Relaxed point defects in AgInTe2Sr4O12 (P-1)

Each is one defect in a periodic cell, named by the atoms that it adds and removes. Nearby atoms may have rearranged, and its site needn't be the most stable one. Unless it was free, the lattice is the bulk crystal's, which may come from another functional.

One O vacancy (Ag4In4O47Sr16Te8, charge +2), loosely relaxed in r2SCAN:
79
Lattice="-5.7073 9.9914 0.015 -11.5101 -0.0049 -0.0107 5.7006 -3.1999 9.5822" pbc="T T T"
Ag -14.335 5.003 0.014
Ag -8.536 4.99 0.045
Ag -5.753 9.925 0.085
Sr -5.745 3.04 0.849
Sr -11.577 3.162 0.888
O -7.591 1.141 1.006
O -1.845 1.111 1.032
O -6.341 7.972 1.232
Sr -14.288 8.569 1.239
O -4.448 6.125 1.315
Sr -8.785 8.584 1.308
O -11.829 8.15 1.358
O -3.365 3.335 1.544
O -12.497 5.489 1.474
O -9.851 6.305 1.536
O -9.093 3.406 1.561
O -10.194 0.911 1.697
O -4.451 0.881 1.74
Te -2.919 1.745 2.482
Te -8.667 1.771 2.454
Te -11.451 6.687 2.515
Te -5.692 6.8 2.567
O -1.307 2.621 3.209
O -7.054 2.656 3.188
O -8.262 0.111 3.433
Sr -2.8 4.949 3.361
O -2.506 0.088 3.465
Sr -8.681 4.941 3.528
O -4.537 7.947 3.48
O -7.288 7.109 3.591
O -13.057 7.172 3.563
Sr -5.773 0.138 3.681
Sr -0.001 0.252 3.689
O -5.4 5.248 3.665
O -10.368 7.867 3.671
O -11.108 5.269 3.818
O -9.74 2.391 3.99
O -3.981 2.377 4.01
In -8.617 -1.574 4.789
In -2.912 -1.574 4.803
In -5.753 3.364 4.808
In -0.018 3.397 4.807
O -1.754 4.405 5.614
O -7.438 4.441 5.653
O -6.208 1.526 5.831
O -0.479 1.557 5.841
O -6.899 -1.08 5.946
O -1.14 -1.084 5.913
O 1.488 -0.327 5.876
O -4.244 -0.363 5.985
Sr -11.466 6.682 5.958
Sr -5.728 6.641 6.058
O -8.964 6.673 6.09
O -3.24 6.68 6.066
Sr -8.686 1.805 6.271
Sr -2.958 1.804 6.279
O -10.134 4.158 6.333
O -4.43 4.171 6.357
Te -5.8 0.087 7.102
Te -0.038 0.086 7.066
Te -2.826 5.041 7.118
Te -8.571 5.053 7.141
O -1.324 5.94 7.856
O -7.111 5.965 7.935
O 0.45 -1.408 8.137
O -7.368 0.44 8.118
O -1.584 0.404 8.145
O 1.008 1.275 8.114
O -2.386 3.447 8.082
O -8.139 3.47 8.094
O -5.392 -1.405 8.214
O -4.747 1.275 8.154
Sr 2.942 -1.766 8.271
Sr -2.917 -1.742 8.286
Sr 0.099 3.635 8.536
O -9.719 5.667 8.545
O -3.943 5.676 8.524
Sr -5.667 3.591 8.681
Ag -0.035 -3.184 9.573

One O vacancy (Ag4In4O47Sr16Te8, charge +1, atomic moments summing to 0.8 μB), loosely relaxed in r2SCAN:
79
Lattice="-5.7073 9.9914 0.015 -11.5101 -0.0049 -0.0107 5.7006 -3.1999 9.5822" pbc="T T T"
Ag -14.313 4.988 0.001
Ag -8.542 5.012 0.047
Ag -5.736 9.965 0.056
Sr -5.765 3.029 0.856
Sr -11.583 3.153 0.895
O -7.604 1.142 1.011
O -1.857 1.126 1.025
O -6.255 8.111 1.244
O -4.24 6.256 1.322
Sr -14.367 8.51 1.291
Sr -8.714 8.583 1.328
O -11.877 8.146 1.359
O -12.467 5.477 1.463
O -9.848 6.34 1.53
O -3.396 3.337 1.556
O -9.102 3.412 1.557
O -10.212 0.932 1.702
O -4.461 0.871 1.737
Te -2.932 1.748 2.481
Te -8.68 1.778 2.458
Te -11.457 6.692 2.512
Te -5.74 6.702 2.479
O -1.314 2.623 3.201
O -7.062 2.651 3.185
Sr -2.809 4.972 3.336
O -8.292 0.106 3.437
O -2.511 0.096 3.46
Sr -8.649 4.974 3.492
O -4.587 7.876 3.492
O -13.06 7.158 3.575
Sr -5.798 0.137 3.668
Sr -0.015 0.176 3.666
O -7.308 7.174 3.654
O -10.393 7.876 3.669
O -5.297 5.212 3.778
O -11.087 5.267 3.81
O -3.985 2.344 4.022
O -9.74 2.399 3.994
In -2.917 -1.58 4.798
In -5.738 3.375 4.808
In -0.021 3.39 4.803
In -2.863 8.392 4.795
O -7.46 4.441 5.624
O -1.766 4.404 5.602
O -6.223 1.526 5.824
O -0.489 1.539 5.824
O -6.924 -1.081 5.936
O 1.475 -0.338 5.884
Sr -5.75 6.641 5.948
Sr -11.484 6.679 5.934
O -1.161 -1.08 5.96
O -4.258 -0.359 5.973
O -8.994 6.674 6.102
O -3.257 6.673 6.095
Sr -8.697 1.806 6.26
Sr -2.956 1.801 6.288
O -10.148 4.159 6.348
O -4.416 4.128 6.42
Te -5.815 0.082 7.089
Te -0.045 0.09 7.076
Te -2.816 5.03 7.128
Te -8.56 5.052 7.127
O -1.311 5.944 7.843
O -7.08 5.972 7.879
O -7.383 0.423 8.111
O 0.995 1.299 8.104
O -2.329 3.443 8.087
O -8.116 3.468 8.068
O -5.382 -1.408 8.199
O 0.456 -1.386 8.171
O -1.587 0.408 8.167
O -4.769 1.272 8.15
Sr -2.896 -1.76 8.277
Sr 2.927 -1.783 8.265
Sr 0.144 3.668 8.583
O -9.676 5.671 8.557
O -3.902 5.656 8.566
Sr -5.671 3.607 8.691
Ag -5.751 6.783 9.577

One Ag vacancy (Ag3In4O48Sr16Te8, charge -1), loosely relaxed in r2SCAN:
79
Lattice="-5.7073 9.9914 0.015 -11.5101 -0.0049 -0.0107 5.7006 -3.1999 9.5822" pbc="T T T"
Ag -5.755 -0.003 -0.006
Ag -8.609 4.993 0.002
Sr -5.844 3.169 0.842
Sr -11.6 2.998 0.862
O -7.586 1.158 1.011
O -1.852 1.096 1.053
Sr -8.521 8.58 1.249
Sr -14.52 8.611 1.287
O -12.01 8.139 1.415
O -6.078 8.189 1.434
O -3.423 3.322 1.544
O -9.168 3.354 1.523
O -12.435 5.423 1.496
O -6.72 5.493 1.488
O -9.883 6.431 1.495
O -4.107 6.355 1.506
O -4.458 0.838 1.728
O -10.177 0.877 1.669
Te -2.951 1.73 2.467
Te -8.697 1.761 2.452
Te -11.465 6.695 2.534
Te -5.681 6.698 2.529
O -1.339 2.623 3.198
O -7.087 2.654 3.182
Sr -8.567 4.99 3.318
Sr -2.783 4.962 3.323
O -8.281 0.106 3.44
O -2.527 0.08 3.463
Sr -5.797 0.121 3.641
Sr -0.037 0.122 3.575
O -13.017 7.093 3.681
O -7.242 7.124 3.654
O -10.387 7.884 3.678
O -4.593 7.871 3.681
O -11.016 5.269 3.819
O -5.255 5.256 3.799
O -4.011 2.337 4.008
O -9.754 2.374 3.986
In -2.904 -1.603 4.784
In 2.851 -1.6 4.79
In -11.512 3.391 4.786
In -5.758 3.393 4.792
O -1.76 4.411 5.6
O -7.504 4.451 5.575
O -6.261 1.531 5.785
O -0.5 1.517 5.765
O -6.923 -1.085 5.904
O -1.129 -1.098 5.907
O -4.272 -0.336 5.93
O 1.5 -0.308 5.905
Sr -5.718 6.665 5.944
Sr -11.479 6.665 6.009
O -8.989 6.706 6.121
O -3.233 6.681 6.144
Sr -8.732 1.824 6.262
Sr -2.95 1.797 6.267
O -4.428 4.132 6.401
O -10.176 4.162 6.387
Te -5.834 0.089 7.054
Te -0.051 0.092 7.052
Te -2.82 5.025 7.133
Te -8.564 5.055 7.116
O -1.34 5.909 7.915
O -7.059 5.951 7.856
O -8.091 3.465 8.04
O -5.437 -1.401 8.149
O -7.407 0.43 8.079
O -1.633 0.357 8.09
O -4.797 1.294 8.096
O 0.92 1.364 8.088
O -2.348 3.433 8.064
O 0.492 -1.353 8.171
Sr -2.993 -1.793 8.333
Sr 3 -1.824 8.297
O -9.664 5.69 8.53
O -3.931 5.63 8.573
Sr -5.671 3.617 8.742
Sr 0.086 3.786 8.725
Ag -8.662 1.791 9.578

One Sr vacancy (Ag4In4O48Sr15Te8, charge -2), loosely relaxed in r2SCAN:
79
Lattice="-5.7073 9.9914 0.015 -11.5101 -0.0049 -0.0107 5.7006 -3.1999 9.5822" pbc="T T T"
Ag -14.352 5.021 0.012
Ag -8.597 4.957 0.012
Ag -5.722 9.966 0.03
Ag -5.786 -0.007 0.082
Sr -11.622 3.124 0.886
Sr -5.844 3.104 0.905
O -1.872 1.127 1.02
O -7.656 1.197 0.953
O -11.954 8.027 1.239
Sr -14.346 8.59 1.322
O -6.234 8.169 1.415
Sr -8.757 8.607 1.366
O -3.413 3.345 1.524
O -12.476 5.405 1.511
O -6.711 5.48 1.452
O -9.886 6.351 1.453
O -4.145 6.424 1.462
O -9.235 3.34 1.569
O -10.206 0.85 1.715
O -4.461 0.878 1.744
Te -8.689 1.748 2.467
Te -2.97 1.748 2.477
Te -11.461 6.688 2.49
Te -5.711 6.703 2.517
O -1.307 2.615 3.169
O -7.157 2.766 3.158
Sr -8.559 4.981 3.328
Sr -2.819 4.958 3.336
O -8.294 0.115 3.423
O -2.489 0.119 3.484
O -13.03 7.1 3.602
O -10.359 7.827 3.609
Sr -0.013 0.137 3.652
O -7.259 7.131 3.666
O -4.598 7.873 3.66
O -11.025 5.244 3.78
O -5.295 5.242 3.764
O -9.774 2.324 4.018
O -3.878 2.518 4.028
In -8.57 -1.551 4.731
In -2.975 -1.558 4.749
In -5.76 3.281 4.722
In -11.512 3.379 4.761
O -7.487 4.414 5.584
O -1.723 4.453 5.575
O -0.504 1.525 5.798
O -1.167 -1.097 5.929
O 1.502 -0.34 5.917
O -6.219 1.542 5.883
Sr -5.721 6.642 5.902
Sr -11.492 6.651 5.879
O -6.973 -1.161 6.088
O -4.177 -0.429 6.119
O -9.005 6.672 6.09
O -3.23 6.692 6.094
Sr -8.684 1.801 6.248
Sr -2.975 1.784 6.264
O -10.179 4.143 6.385
O -4.418 4.154 6.365
Te -5.814 0.076 7.081
Te -0.051 0.082 7.056
Te -8.565 5.04 7.102
Te -2.814 5.044 7.099
O -1.301 5.932 7.841
O -7.067 5.959 7.84
O -2.346 3.446 8.021
O -8.098 3.455 8.038
O -7.372 0.445 8.135
O -1.603 0.411 8.113
O -4.774 1.288 8.139
O 0.976 1.316 8.082
Sr -2.916 -1.74 8.216
O 0.431 -1.38 8.179
Sr 2.921 -1.761 8.253
O -5.385 -1.37 8.262
O -9.649 5.653 8.559
O -3.901 5.663 8.552
Sr -5.658 3.598 8.651
Sr 0.08 3.634 8.707

One Te vacancy (Ag4In4O48Sr16Te7, charge -6), loosely relaxed in r2SCAN:
79
Lattice="-5.7073 9.9914 0.015 -11.5101 -0.0049 -0.0107 5.7006 -3.1999 9.5822" pbc="T T T"
Ag -2.889 4.781 0.039
O -7.249 0.798 0.908
Sr -6.135 2.963 0.909
O -8.948 3.465 0.922
O -1.921 1.282 0.967
Sr -11.299 3.051 1.025
O -10.341 0.806 1.245
O -6.293 8.011 1.363
Sr -14.484 8.916 1.37
O -12.422 5.433 1.543
O -6.566 5.351 1.514
O -9.932 6.467 1.509
O -12.057 8.127 1.528
Sr -8.683 8.571 1.484
O -3.625 3.306 1.628
O -4.086 6.478 1.578
O -4.35 0.726 1.892
Te -2.908 1.76 2.522
Te -11.453 6.711 2.617
Te -5.731 6.663 2.576
O -1.322 2.747 3.122
Sr -8.551 4.425 3.085
O -6.743 2.741 3.238
Sr -2.795 4.956 3.244
Sr -6.307 0.318 3.25
O -2.272 0.124 3.458
Sr 0.419 0.44 3.513
O -8.593 -0.142 3.593
O -7.386 6.969 3.622
O -4.824 7.905 3.741
O -10.398 8.01 3.702
O -10.905 5.342 3.85
O -12.979 6.972 3.826
O -5.164 5.331 3.915
O -10.003 2.597 3.982
O -3.765 2.402 4.143
In -2.86 -1.547 4.782
In -5.632 3.389 4.773
In -2.927 8.266 4.828
In -0.069 3.483 4.874
O -1.819 4.532 5.541
O -7.598 4.298 5.573
O -6.205 1.442 5.662
O -0.558 1.546 5.809
O -1.099 -1.078 5.886
O 1.498 -0.289 5.946
Sr -8.703 1.846 5.935
Sr -5.922 6.666 5.907
O -6.963 -1.154 5.971
Sr -11.287 6.778 5.983
O -4.221 -0.44 6.076
O -8.79 6.733 6.201
O -3.454 6.673 6.22
Sr -2.966 1.72 6.374
O -4.387 4.038 6.5
O -10.295 4.338 6.473
Te -5.879 0.108 7.013
Te -0.047 0.105 7.039
Te -8.556 5.011 7.126
Te -2.822 5.045 7.125
O -1.377 6.119 7.731
O -6.897 5.591 7.829
O -7.5 0.551 7.916
O -4.893 1.357 8.048
O 0.975 1.381 8.016
O -8.31 3.352 8.044
O -2.08 3.503 7.969
O -1.597 0.362 8.085
Sr 2.961 -1.651 8.229
O -5.572 -1.31 8.225
O 0.516 -1.327 8.158
O -9.564 5.739 8.565
O -3.823 5.484 8.695
Sr -5.829 3.536 8.846
Sr 0.325 3.587 8.811
Sr -3.12 -1.591 8.886
Ag -2.802 2.112 9.504
Ag -5.584 6.704 9.455
Ag -0.229 6.652 9.534

One Te vacancy (Ag4In4O48Sr16Te7, charge -4, atomic moments summing to 1.9 μB), loosely relaxed in r2SCAN:
79
Lattice="-5.7073 9.9914 0.015 -11.5101 -0.0049 -0.0107 5.7006 -3.1999 9.5822" pbc="T T T"
Ag -5.748 9.926 0.123
O -7.57 1.114 1.014
Sr -5.862 3.124 1.039
O -12.881 5.719 0.969
O -2.052 0.828 1.118
Sr -11.366 3.783 1.13
O -9.791 6.072 1.058
O -11.537 8.485 1.152
Sr -13.912 8.155 1.274
O -3.352 3.274 1.431
O -8.929 3.4 1.547
O -4.221 6.442 1.47
O -6.375 8.123 1.506
Sr -9.009 8.409 1.506
O -10.226 1.072 1.592
O -6.737 5.411 1.597
O -4.594 0.956 1.972
Te -8.669 1.745 2.453
Te -2.963 1.741 2.52
Te -5.74 6.683 2.593
O -1.294 2.547 3.082
Sr -2.519 5.103 3.133
O -7.064 2.528 3.275
Sr -8.931 5.251 3.282
O -8.402 0.076 3.386
Sr -5.935 -0.415 3.478
Sr -0.044 0.185 3.473
O -11.319 4.845 3.556
O -13.226 7.398 3.612
O -2.558 0.221 3.712
O -10.022 7.745 3.734
O -4.774 7.915 3.75
O -5.127 5.248 3.791
O -7.227 7.003 3.811
O -9.782 2.3 3.961
O -3.849 2.621 4.014
In -5.722 3.392 4.744
In 2.734 -1.594 4.827
In -0.059 3.289 4.821
In -2.843 -1.583 4.921
Sr -11.568 6.555 5.357
O -1.831 4.48 5.51
O -7.517 4.433 5.574
O -6.045 1.45 5.714
O -0.602 1.464 5.806
O -6.808 -1.135 5.926
O 1.479 -0.226 5.91
Sr -5.745 6.538 5.924
O -1.1 -1.183 6.115
Sr -8.595 1.888 6.108
Sr -3.077 1.8 6.225
O -9.091 6.656 6.218
O -3.306 6.744 6.248
O -4.127 -0.467 6.319
O -10.185 4.129 6.395
O -4.444 4.168 6.461
Te -5.835 0.081 7.116
Te -0.023 0.107 7.113
Te -8.601 5.041 7.139
Te -2.775 5.05 7.101
O -1.19 5.932 7.711
O -7.528 0.495 7.874
O -2.225 3.413 7.932
O -7.086 5.941 7.885
O 0.946 1.462 8.044
O -8.102 3.438 8.016
O -1.566 0.344 8.234
O -4.867 1.34 8.171
Sr 3.148 -1.829 8.348
O 0.654 -1.238 8.292
Sr -3.131 -1.812 8.429
O -5.599 -1.25 8.46
O -3.75 5.62 8.629
O -9.624 5.596 8.676
Sr 0.108 3.762 8.751
Sr -5.635 3.674 8.859
Ag 2.724 1.744 9.448
Ag 0.083 -3.024 9.463
Ag -2.719 1.805 9.496

One Te vacancy (Ag4In4O48Sr16Te7, charge -2), loosely relaxed in r2SCAN:
79
Lattice="-5.7073 9.9914 0.015 -11.5101 -0.0049 -0.0107 5.7006 -3.1999 9.5822" pbc="T T T"
Ag -2.904 4.932 0.035
O -7.187 0.783 0.879
Sr -11.378 3.129 0.914
O -8.871 3.362 0.908
O -1.785 1.14 0.964
Sr -6.015 3.058 0.992
O -10.21 0.844 1.097
O -11.928 8.102 1.337
O -6.189 8.138 1.345
O -6.659 5.467 1.44
O -9.88 6.295 1.403
Sr -14.404 8.753 1.388
O -3.459 3.237 1.485
O -12.443 5.445 1.464
Sr -8.641 8.488 1.45
O -4.109 6.442 1.568
O -4.331 0.705 1.766
Te -2.86 1.71 2.478
Te -11.424 6.679 2.52
Te -5.734 6.712 2.559
O -1.285 2.69 3.113
Sr -8.544 4.437 3.193
Sr -2.788 4.927 3.244
O -6.751 2.733 3.253
Sr -6.224 0.336 3.39
O -2.295 0.106 3.463
Sr 0.459 0.467 3.5
O -8.565 -0.133 3.558
O -7.39 7.025 3.579
O -10.352 7.965 3.553
O -12.979 7.053 3.666
O -10.96 5.322 3.794
O -4.82 7.923 3.75
O -5.205 5.336 3.854
O -3.803 2.404 4.031
O -9.962 2.588 4.018
In -2.89 -1.567 4.766
In -5.657 3.419 4.783
In -2.925 8.293 4.824
In -0.056 3.464 4.86
O -7.573 4.415 5.634
O -1.809 4.498 5.661
O -6.208 1.528 5.81
O -0.534 1.522 5.847
O -4.283 -0.376 5.935
Sr -11.426 6.732 5.946
Sr -5.896 6.675 5.925
O -7.001 -1.104 6.026
O 1.451 -0.386 6.048
Sr -8.719 1.801 5.978
O -1.251 -1.096 6.086
O -8.927 6.77 6.234
Sr -2.965 1.761 6.264
O -3.376 6.701 6.251
O -4.433 4.106 6.5
O -10.329 4.357 6.473
Te -5.827 0.088 7.038
Te -0.093 0.1 7.099
Te -8.631 5.059 7.142
Te -2.873 5.068 7.194
O -7.03 5.765 7.943
O -1.379 6.041 7.927
O -8.327 3.396 8.027
O -7.331 0.523 8.13
O -4.738 1.272 8.104
O 0.986 1.304 8.1
O -5.413 -1.395 8.165
O -1.636 0.508 8.179
O -2.31 3.494 8.156
Sr 2.855 -1.577 8.289
O 0.347 -1.367 8.283
Sr -2.955 -1.677 8.6
O -9.66 5.725 8.633
Sr -5.883 3.488 8.702
O -3.959 5.623 8.7
Sr 0.219 3.572 8.779
Ag -2.868 1.883 9.513
Ag -0.084 6.76 9.531
Ag -5.649 6.699 9.552

One Te vacancy (Ag4In4O48Sr16Te7, charge -5, atomic moments summing to 0.9 μB), loosely relaxed in r2SCAN:
79
Lattice="-5.7073 9.9914 0.015 -11.5101 -0.0049 -0.0107 5.7006 -3.1999 9.5822" pbc="T T T"
Ag -2.887 4.806 0.039
O -7.256 0.791 0.893
Sr -6.119 2.988 0.92
O -8.952 3.422 0.936
O -1.874 1.235 0.969
Sr -11.31 3.104 1.011
O -10.289 0.823 1.217
O -6.26 8.06 1.339
Sr -14.448 8.861 1.365
O -12.435 5.448 1.524
O -6.59 5.393 1.486
O -9.929 6.439 1.487
O -12.022 8.137 1.499
Sr -8.677 8.542 1.479
O -3.588 3.281 1.596
O -4.092 6.475 1.568
O -4.342 0.715 1.846
Te -2.894 1.74 2.51
Te -11.447 6.709 2.598
Te -5.731 6.683 2.563
O -1.315 2.732 3.117
Sr -8.551 4.424 3.105
O -6.741 2.74 3.24
Sr -2.796 4.95 3.241
Sr -6.284 0.32 3.279
O -2.28 0.112 3.457
Sr 0.426 0.441 3.534
O -8.583 -0.148 3.577
O -7.388 6.991 3.593
O -4.825 7.913 3.735
O -10.39 8.003 3.682
O -10.919 5.332 3.83
O -12.981 6.987 3.792
O -5.179 5.335 3.89
O -9.997 2.59 3.996
O -3.777 2.382 4.116
In -2.866 -1.553 4.781
In -5.631 3.395 4.773
In -2.923 8.269 4.827
In -0.07 3.478 4.875
O -7.589 4.322 5.599
O -1.812 4.539 5.56
O -6.189 1.448 5.687
O -0.553 1.541 5.817
O -1.12 -1.085 5.914
Sr -5.915 6.658 5.91
O -6.961 -1.153 5.983
O 1.494 -0.301 5.956
Sr -8.697 1.849 5.958
Sr -11.321 6.757 5.964
O -4.222 -0.454 6.094
O -8.82 6.738 6.204
O -3.436 6.681 6.225
Sr -2.969 1.723 6.357
O -4.396 4.054 6.494
O -10.301 4.341 6.475
Te -5.873 0.098 7.027
Te -0.052 0.1 7.049
Te -8.578 5.029 7.137
Te -2.829 5.051 7.141
O -1.375 6.104 7.783
O -7.483 0.554 7.937
O -6.936 5.644 7.869
O 0.983 1.358 8.032
O -2.126 3.498 7.993
O -1.598 0.384 8.101
O -4.869 1.329 8.074
O -8.322 3.377 8.058
Sr 2.942 -1.639 8.24
O 0.49 -1.344 8.172
O -5.571 -1.325 8.251
O -9.605 5.753 8.58
O -3.856 5.51 8.692
Sr -3.095 -1.589 8.81
Sr -5.839 3.533 8.815
Sr 0.3 3.568 8.793
Ag -2.826 2.055 9.51
Ag -5.604 6.712 9.487
Ag -0.178 6.696 9.558

One Te vacancy (Ag4In4O48Sr16Te7, charge -3, atomic moments summing to 2.8 μB), loosely relaxed in r2SCAN:
79
Lattice="-5.7073 9.9914 0.015 -11.5101 -0.0049 -0.0107 5.7006 -3.1999 9.5822" pbc="T T T"
Ag -5.741 9.932 0.105
O -7.539 1.117 1
Sr -5.85 3.157 1.036
O -12.901 5.693 0.973
O -2.043 0.826 1.106
Sr -11.383 3.724 1.138
O -9.766 6.063 1.053
O -11.554 8.523 1.153
Sr -13.969 8.195 1.32
O -3.33 3.281 1.403
O -8.933 3.395 1.523
O -4.222 6.427 1.455
O -6.356 8.133 1.492
Sr -8.954 8.406 1.511
O -10.194 1.046 1.581
O -6.756 5.43 1.58
O -4.601 0.959 1.922
Te -8.65 1.744 2.443
Te -2.964 1.74 2.495
Te -5.741 6.686 2.58
O -1.301 2.538 3.087
Sr -2.531 5.096 3.158
O -7.068 2.549 3.268
Sr -8.924 5.233 3.299
O -8.374 0.086 3.392
Sr -5.905 -0.379 3.521
Sr -0.049 0.183 3.468
O -11.327 4.842 3.553
O -13.217 7.402 3.61
O -2.584 0.219 3.692
O -10.023 7.74 3.719
O -4.754 7.915 3.724
O -5.141 5.248 3.778
O -7.227 7.02 3.794
O -9.781 2.305 3.937
O -3.87 2.617 3.978
In -5.726 3.398 4.743
In 2.741 -1.594 4.83
In -0.054 3.289 4.825
In -2.85 -1.587 4.919
Sr -11.566 6.555 5.361
O -1.839 4.454 5.54
O -7.511 4.439 5.588
O -6.039 1.454 5.714
O -0.586 1.467 5.825
O -6.813 -1.129 5.942
O 1.484 -0.242 5.936
Sr -5.752 6.55 5.912
O -1.109 -1.175 6.118
Sr -8.597 1.878 6.093
Sr -3.07 1.806 6.197
O -9.073 6.653 6.228
O -3.31 6.736 6.245
O -4.132 -0.463 6.31
O -10.171 4.125 6.401
O -4.455 4.17 6.463
Te -5.828 0.09 7.122
Te -0.027 0.098 7.127
Te -2.801 5.052 7.115
Te -8.59 5.039 7.151
O -1.217 5.92 7.734
O -7.518 0.517 7.887
O -7.06 5.931 7.9
O -8.085 3.423 8.012
O -2.271 3.41 7.967
O 0.949 1.439 8.081
O -1.571 0.35 8.249
O -4.854 1.349 8.172
Sr 3.145 -1.812 8.336
O 0.629 -1.267 8.307
Sr -3.13 -1.803 8.425
O -5.595 -1.237 8.47
O -3.794 5.631 8.644
Sr 0.093 3.762 8.738
O -9.609 5.583 8.686
Sr -5.641 3.657 8.84
Ag 2.735 1.764 9.442
Ag 0.069 -3.043 9.489
Ag -2.737 1.8 9.492

One In vacancy (Ag4In3O48Sr16Te8, charge -3), loosely relaxed in r2SCAN:
79
Lattice="-5.7073 9.9914 0.015 -11.5101 -0.0049 -0.0107 5.7006 -3.1999 9.5822" pbc="T T T"
Ag -5.756 -0.002 -0.006
Ag -14.364 4.993 -0.004
Ag -8.61 4.993 0.002
Sr -11.662 3.112 0.897
Sr -5.836 3.147 0.929
O -7.65 1.192 0.987
O -1.986 1.18 0.951
O -11.923 8.146 1.282
O -6.275 8.085 1.281
Sr -8.686 8.627 1.349
O -12.44 5.454 1.384
O -4.196 6.346 1.42
O -9.865 6.394 1.437
O -9.239 3.372 1.548
O -6.773 5.416 1.495
O -3.467 3.374 1.649
Sr -14.426 8.505 1.638
O -10.269 0.895 1.73
O -4.507 0.823 1.885
Te -11.447 6.692 2.443
Te -8.731 1.788 2.454
Te -2.962 1.754 2.506
Te -5.762 6.685 2.479
O -1.335 2.649 3.183
O -7.112 2.703 3.17
Sr -8.582 4.979 3.329
Sr -2.833 5.103 3.4
O -2.402 0.118 3.475
O -8.367 0.244 3.467
O -12.931 7.158 3.513
O -7.335 7.124 3.602
O -4.708 7.826 3.55
O -10.326 7.899 3.588
O -11.033 5.243 3.724
Sr -5.984 0.001 3.752
Sr 0.166 0.102 3.813
O -5.308 5.239 3.773
O -9.792 2.421 4.011
O -3.981 2.351 4.066
In -2.906 -1.602 4.785
In -5.76 3.395 4.792
In -0.005 3.398 4.798
O -7.539 4.437 5.518
O -1.728 4.368 5.574
O -6.212 1.551 5.812
Sr -11.686 6.686 5.771
Sr -5.533 6.791 5.833
O -0.485 1.546 5.861
O -1.194 -1.11 5.997
O -6.811 -1.036 6.036
O -4.185 -0.334 5.98
O 1.412 -0.371 6.071
O -3.149 6.545 6.118
O -9.118 6.67 6.11
Sr -8.686 1.685 6.184
Sr -2.935 1.811 6.254
O -10.183 4.139 6.402
O -4.406 4.088 6.413
Te -5.756 0.105 7.106
Te -0.071 0.097 7.141
Te -8.557 5.035 7.078
Te -2.787 4.999 7.131
O -7.011 5.966 7.698
Sr 2.907 -1.716 7.948
O -8.05 3.415 7.935
O -1.248 5.892 7.855
O -2.281 3.415 8.038
O -1.653 0.395 8.148
O -4.745 1.374 8.089
Sr -2.831 -1.839 8.235
O -7.322 0.442 8.166
O 0.922 1.334 8.201
O 0.403 -1.359 8.302
O -5.241 -1.295 8.303
O -9.532 5.608 8.633
O -3.869 5.598 8.597
Sr -5.682 3.641 8.655
Sr 0.142 3.676 8.688
Ag -5.81 -3.203 9.569

One interstitial O atom (Ag4In4O49Sr16Te8, charge -2), loosely relaxed in r2SCAN:
81
Lattice="-5.7073 9.9914 0.015 -11.5101 -0.0049 -0.0107 5.7006 -3.1999 9.5822" pbc="T T T"
Ag -0.119 0.068 0.021
Ag -2.874 4.888 0.042
Sr -11.546 3.229 0.787
Sr -5.987 3.162 0.888
O -1.814 1.361 1.107
O -9.839 0.61 1.24
O -7.407 1.049 1.309
O -8.999 3.301 1.32
Sr -14.356 8.501 1.331
O -6.764 5.549 1.411
O -9.909 6.322 1.441
O -4.175 6.369 1.425
O -11.89 8.131 1.36
Sr -8.699 8.524 1.366
O -12.518 5.464 1.528
O -6.173 8.214 1.454
O -4.357 0.728 1.618
O -3.619 3.365 1.645
Te -8.857 1.798 2.507
Te -3.045 1.771 2.522
Te -11.442 6.69 2.517
Te -5.712 6.689 2.505
O -10.884 2.125 2.816
O -6.978 2.711 3.101
Sr -8.48 4.962 3.262
O -2.516 0.088 3.447
Sr -2.837 5.04 3.396
Sr -0.072 -0.029 3.46
Sr -5.966 0.207 3.464
O -8.557 0.154 3.592
O -1.809 2.78 3.581
O -13.008 7.19 3.617
O -7.267 7.161 3.634
O -4.549 7.8 3.646
O -10.339 7.918 3.586
O -10.974 5.302 3.79
O -5.323 5.257 3.758
O -4.298 2.092 3.972
O -9.149 2.788 4.245
In -11.321 3.28 4.57
In -2.936 -1.571 4.832
In 2.842 -1.595 4.838
In -5.851 3.352 4.752
O -7.407 4.611 5.634
O -1.625 4.56 5.602
O -0.321 1.49 5.739
O -1.036 -1.081 5.753
O -6.378 1.506 5.784
O -6.902 -1.137 5.929
O -4.29 -0.267 5.871
Sr -5.766 6.628 5.944
Sr -2.858 1.841 6.041
Sr -11.473 6.606 5.951
O 1.587 -0.446 6.147
O -3.273 6.686 6.141
O -9 6.77 6.217
O -4.355 4.12 6.295
Sr -8.785 1.754 6.364
O -10.17 4.201 6.396
Te -5.824 0.104 7.012
Te -0.089 0.051 7.041
Te -2.776 5.028 7.085
Te -8.571 5.06 7.133
O -1.738 0.34 7.935
O -7.074 5.939 7.927
O -1.339 5.989 7.908
O -4.838 1.372 8.035
O -8.099 3.446 8.046
O -2.259 3.419 7.952
O -5.323 -1.334 8.149
O -7.394 0.379 8.1
O 0.3 -1.411 8.203
O 0.844 1.273 8.186
Sr 2.812 -1.756 8.318
Sr -2.95 -1.856 8.625
Sr -5.671 3.649 8.644
O -9.666 5.624 8.588
O -3.899 5.559 8.551
Sr 0.12 3.659 8.694
Ag -2.919 1.832 9.436
Ag -5.775 6.778 9.586
